Relaxed structures: Ta3W5

In Ta3W5, every Ta atom was replaced by V or Nb. Each began in the structure of Ta3W5, and the atoms and the lattice relaxed within its symmetry.

Ta3W5 (P4/mmm), relaxed in SCAN+rVV10 (VASP):
{"group": "P4/mmm", "cell": {"a": 3.178, "c": 12.826}, "sites": [["Ta", "1a", 0, 0, 0], ["Ta", "2h", 0.5, 0.5, 0.3753], ["W", "1b", 0, 0, 0.5], ["W", "2g", 0, 0, 0.2458], ["W", "2h", 0.5, 0.5, 0.1274]]}

Ta3W5 (P4/mmm), relaxed in r2SCAN+SOC (our DFT code):
{"group": "P4/mmm", "cell": {"a": 3.204, "c": 12.905}, "sites": [["Ta", "1a", 0, 0, 0], ["Ta", "2h", 0.5, 0.5, 0.3752], ["W", "1b", 0, 0, 0.5], ["W", "2g", 0, 0, 0.246], ["W", "2h", 0.5, 0.5, 0.1277]]}

Ta3W5 (P4/mmm), relaxed in HSE06 (our DFT code):
{"group": "P4/mmm", "cell": {"a": 3.198, "c": 12.916}, "sites": [["Ta", "1a", 0, 0, 0], ["Ta", "2h", 0.5, 0.5, 0.3752], ["W", "1b", 0, 0, 0.5], ["W", "2g", 0, 0, 0.2454], ["W", "2h", 0.5, 0.5, 0.1282]]}

V3W5 (P4/mmm), relaxed in SCAN+rVV10 (VASP):
{"group": "P4/mmm", "cell": {"a": 3.083, "c": 12.267}, "sites": [["V", "1a", 0, 0, 0], ["V", "2h", 0.5, 0.5, 0.377], ["W", "1b", 0, 0, 0.5], ["W", "2g", 0, 0, 0.2516], ["W", "2h", 0.5, 0.5, 0.1241]]}

V3W5 (P4/mmm), relaxed in r2SCAN+SOC (our DFT code):
{"group": "P4/mmm", "cell": {"a": 3.096, "c": 12.352}, "sites": [["V", "1a", 0, 0, 0], ["V", "2h", 0.5, 0.5, 0.3769], ["W", "1b", 0, 0, 0.5], ["W", "2g", 0, 0, 0.2525], ["W", "2h", 0.5, 0.5, 0.1239]]}

V3W5 (P4/mmm), relaxed in HSE06 (our DFT code):
{"group": "P4/mmm", "cell": {"a": 3.087, "c": 12.304}, "sites": [["V", "1a", 0, 0, 0], ["V", "2h", 0.5, 0.5, 0.3766], ["W", "1b", 0, 0, 0.5], ["W", "2g", 0, 0, 0.253], ["W", "2h", 0.5, 0.5, 0.1235]]}

Nb3W5 (P4/mmm), relaxed in r2SCAN (our DFT code):
{"group": "P4/mmm", "cell": {"a": 3.207, "c": 12.913}, "sites": [["Nb", "1a", 0, 0, 0], ["Nb", "2h", 0.5, 0.5, 0.375], ["W", "1b", 0, 0, 0.5], ["W", "2g", 0, 0, 0.2461], ["W", "2h", 0.5, 0.5, 0.1275]]}

Nb3W5 (P4/mmm), relaxed in PBEsol (our DFT code):
{"group": "P4/mmm", "cell": {"a": 3.189, "c": 12.819}, "sites": [["Nb", "1a", 0, 0, 0], ["Nb", "2h", 0.5, 0.5, 0.375], ["W", "1b", 0, 0, 0.5], ["W", "2g", 0, 0, 0.2465], ["W", "2h", 0.5, 0.5, 0.1271]]}

Nb3W5 (P4/mmm), relaxed in SCAN+rVV10 (VASP):
{"group": "P4/mmm", "cell": {"a": 3.186, "c": 12.848}, "sites": [["Nb", "1a", 0, 0, 0], ["Nb", "2h", 0.5, 0.5, 0.3751], ["W", "1b", 0, 0, 0.5], ["W", "2g", 0, 0, 0.2456], ["W", "2h", 0.5, 0.5, 0.1275]]}

Nb3W5 (P4/mmm), relaxed in r2SCAN+SOC (our DFT code):
{"group": "P4/mmm", "cell": {"a": 3.208, "c": 12.908}, "sites": [["Nb", "1a", 0, 0, 0], ["Nb", "2h", 0.5, 0.5, 0.3749], ["W", "1b", 0, 0, 0.5], ["W", "2g", 0, 0, 0.2461], ["W", "2h", 0.5, 0.5, 0.1274]]}

Nb3W5 (P4/mmm), relaxed in HSE06 (our DFT code):
{"group": "P4/mmm", "cell": {"a": 3.196, "c": 12.873}, "sites": [["Nb", "1a", 0, 0, 0], ["Nb", "2h", 0.5, 0.5, 0.3752], ["W", "1b", 0, 0, 0.5], ["W", "2g", 0, 0, 0.2461], ["W", "2h", 0.5, 0.5, 0.1276]]}

V3W5 (P4/mmm), held on the lattice of Ta3W5, relaxed in r2SCAN (our DFT code):
{"group": "P4/mmm", "cell": {"a": 3.203, "c": 12.907}, "sites": [["V", "1a", 0, 0, 0], ["V", "2h", 0.5, 0.5, 0.3767], ["W", "1b", 0, 0, 0.5], ["W", "2g", 0, 0, 0.2502], ["W", "2h", 0.5, 0.5, 0.1254]]}

V3W5 (P4/mmm), held on the lattice of Ta3W5, relaxed in PBEsol (our DFT code):
{"group": "P4/mmm", "cell": {"a": 3.188, "c": 12.832}, "sites": [["V", "1a", 0, 0, 0], ["V", "2h", 0.5, 0.5, 0.3767], ["W", "1b", 0, 0, 0.5], ["W", "2g", 0, 0, 0.2505], ["W", "2h", 0.5, 0.5, 0.1252]]}

V3W5 (P4/mmm), held on the lattice of Ta3W5, relaxed in SCAN+rVV10 (VASP):
{"group": "P4/mmm", "cell": {"a": 3.178, "c": 12.826}, "sites": [["V", "1a", 0, 0, 0], ["V", "2h", 0.5, 0.5, 0.3757], ["W", "1b", 0, 0, 0.5], ["W", "2g", 0, 0, 0.249], ["W", "2h", 0.5, 0.5, 0.1251]]}

V3W5 (P4/mmm), held on the lattice of Ta3W5, relaxed in r2SCAN+SOC (our DFT code):
{"group": "P4/mmm", "cell": {"a": 3.204, "c": 12.904}, "sites": [["V", "1a", 0, 0, 0], ["V", "2h", 0.5, 0.5, 0.3769], ["W", "1b", 0, 0, 0.5], ["W", "2g", 0, 0, 0.2504], ["W", "2h", 0.5, 0.5, 0.1253]]}

V3W5 (P4/mmm), held on the lattice of Ta3W5, relaxed in HSE06 (our DFT code):
{"group": "P4/mmm", "cell": {"a": 3.198, "c": 12.916}, "sites": [["V", "1a", 0, 0, 0], ["V", "2h", 0.5, 0.5, 0.3765], ["W", "1b", 0, 0, 0.5], ["W", "2g", 0, 0, 0.2508], ["W", "2h", 0.5, 0.5, 0.1249]]}
